Relaxed structures from a DFT study of atomic O adsorbed on bare Re(0001)

They can include metastable forms and reference structures, such as a clean host or a free molecule. Learned potentials proposed many of the starting structures, and made any amorphous part.

A slab (ORe64), relaxed in rev-vdW-DF2 with the first 32 atoms held:
65
Lattice="11.06 0 0 -5.53 9.5782 0 0 0 24.1176" pbc="T T F"
Re 0 1.597 5.024
Re 2.765 1.597 5.024
Re 5.53 1.597 5.024
Re 8.295 1.597 5.024
Re -1.383 3.99 5.024
Re 1.383 3.99 5.024
Re 4.147 3.99 5.024
Re 6.913 3.99 5.024
Re -2.766 6.385 5.024
Re 0 6.385 5.024
Re 2.766 6.385 5.024
Re 5.53 6.385 5.024
Re -4.147 8.78 5.024
Re -1.383 8.78 5.024
Re 1.383 8.78 5.024
Re 4.147 8.78 5.024
Re 1.383 0.798 7.261
Re 4.147 0.798 7.261
Re 6.913 0.798 7.261
Re 9.677 0.798 7.261
Re 0 3.193 7.261
Re 2.765 3.193 7.261
Re 5.53 3.193 7.261
Re 8.295 3.193 7.261
Re -1.383 5.587 7.261
Re 1.383 5.587 7.261
Re 4.147 5.587 7.261
Re 6.913 5.587 7.261
Re -2.766 7.982 7.261
Re 0 7.982 7.261
Re 2.765 7.982 7.261
Re 5.53 7.982 7.261
Re -0.003 1.596 9.554
Re 2.768 1.594 9.552
Re 5.524 1.595 9.556
Re 8.295 1.596 9.556
Re -1.382 3.994 9.556
Re 1.383 3.995 9.554
Re 4.147 3.992 9.604
Re 6.91 3.996 9.556
Re -2.766 6.386 9.561
Re -0.001 6.386 9.56
Re 2.761 6.383 9.554
Re 5.533 6.385 9.552
Re -4.147 8.78 9.556
Re -1.384 8.78 9.561
Re 1.38 8.778 9.556
Re 4.146 8.783 9.554
Re 4.151 0.75 11.65
Re 1.386 0.797 11.651
Re 6.916 0.798 11.652
Re 9.68 0.796 11.661
Re 0.003 3.191 11.653
Re 2.717 3.161 11.7
Re 5.589 3.158 11.705
Re 8.296 3.19 11.652
Re -1.38 5.574 11.666
Re 1.346 5.608 11.651
Re 4.151 5.645 11.701
Re 6.956 5.608 11.65
Re -2.777 7.989 11.674
Re 0.013 7.985 11.666
Re 2.769 7.98 11.653
Re 5.533 7.98 11.651
O 4.15 3.99 12.866

A slab (ORe64), relaxed in vdW-DF2 with the first 32 atoms held:
65
Lattice="11.3362 0 0 -5.6681 9.8175 0 0 0 24.72" pbc="T T F"
Re 0 1.637 5.15
Re 2.835 1.637 5.15
Re 5.668 1.637 5.15
Re 8.503 1.637 5.15
Re -1.417 4.09 5.15
Re 1.417 4.09 5.15
Re 4.251 4.09 5.15
Re 7.085 4.09 5.15
Re -2.835 6.545 5.15
Re 0 6.545 5.15
Re 2.835 6.545 5.15
Re 5.668 6.545 5.15
Re -4.251 8.999 5.15
Re -1.417 8.999 5.15
Re 1.417 8.999 5.15
Re 4.251 8.999 5.15
Re 1.417 0.818 7.443
Re 4.251 0.818 7.443
Re 7.085 0.818 7.443
Re 9.919 0.818 7.443
Re 0 3.272 7.443
Re 2.835 3.272 7.443
Re 5.668 3.272 7.443
Re 8.503 3.272 7.443
Re -1.417 5.727 7.443
Re 1.417 5.727 7.443
Re 4.251 5.727 7.443
Re 7.085 5.727 7.443
Re -2.835 8.181 7.443
Re 0 8.181 7.443
Re 2.835 8.181 7.443
Re 5.668 8.181 7.443
Re -0.005 1.635 9.798
Re 2.835 1.636 9.798
Re 5.663 1.637 9.802
Re 8.503 1.636 9.801
Re -1.417 4.094 9.8
Re 1.418 4.094 9.8
Re 7.082 4.095 9.802
Re -2.835 6.546 9.805
Re -0.001 6.546 9.804
Re 2.832 6.543 9.8
Re 5.669 6.544 9.798
Re -4.252 9 9.8
Re -1.419 9 9.805
Re 1.414 8.998 9.8
Re 4.249 9.003 9.798
Re 4.25 4.092 9.852
Re 1.42 0.819 11.943
Re 4.254 0.759 11.943
Re 7.089 0.819 11.945
Re 0.004 3.271 11.946
Re 8.503 3.269 11.945
Re 1.372 5.753 11.944
Re 7.138 5.753 11.943
Re 2.838 8.179 11.946
Re 5.669 8.179 11.943
Re 9.922 0.816 11.956
Re 2.776 3.234 11.997
Re 5.738 3.232 12.002
Re -1.414 5.71 11.959
Re 4.255 5.797 11.998
Re -2.851 8.191 11.967
Re 0.017 8.187 11.959
O 4.254 4.089 13.168

A slab (ORe64), relaxed in RPBE with the first 32 atoms held:
65
Lattice="11.1348 0 0 -5.5674 9.643 0 0 0 24.2808" pbc="T T F"
Re 0 1.608 5.059
Re 2.784 1.608 5.059
Re 5.567 1.608 5.059
Re 8.352 1.608 5.059
Re -1.392 4.018 5.059
Re 1.392 4.018 5.059
Re 4.175 4.018 5.059
Re 6.96 4.018 5.059
Re -2.784 6.428 5.059
Re 0 6.428 5.059
Re 2.784 6.428 5.059
Re 5.567 6.428 5.059
Re -4.175 8.839 5.059
Re -1.392 8.839 5.059
Re 1.392 8.839 5.059
Re 4.175 8.839 5.059
Re 1.392 0.803 7.311
Re 4.175 0.803 7.311
Re 6.96 0.803 7.311
Re 9.743 0.803 7.311
Re 0 3.214 7.311
Re 2.784 3.214 7.311
Re 5.567 3.214 7.311
Re 8.352 3.214 7.311
Re -1.392 5.625 7.311
Re 1.392 5.625 7.311
Re 4.175 5.625 7.311
Re 6.96 5.625 7.311
Re -2.784 8.036 7.311
Re 0 8.036 7.311
Re 2.784 8.036 7.311
Re 5.567 8.036 7.311
Re -0.004 1.607 9.62
Re 2.787 1.605 9.618
Re 5.562 1.607 9.623
Re 8.352 1.607 9.623
Re -1.392 4.021 9.623
Re 1.393 4.022 9.621
Re 6.957 4.023 9.623
Re -2.784 6.43 9.627
Re -0.001 6.429 9.626
Re 2.78 6.426 9.621
Re 5.571 6.427 9.618
Re -4.176 8.84 9.622
Re -1.393 8.84 9.627
Re 1.389 8.838 9.623
Re 4.174 8.842 9.62
Re 4.175 4.019 9.67
Re 1.395 0.804 11.727
Re 4.178 0.754 11.726
Re 6.961 0.805 11.729
Re 9.746 0.801 11.738
Re 0.003 3.213 11.73
Re 8.35 3.212 11.729
Re -1.389 5.611 11.742
Re 1.354 5.647 11.727
Re 7.004 5.647 11.726
Re 0.014 8.04 11.742
Re 2.787 8.034 11.73
Re 5.569 8.033 11.727
Re 2.738 3.183 11.78
Re 5.623 3.182 11.785
Re 4.179 5.68 11.781
Re -2.797 8.043 11.75
O 4.176 4.018 12.965
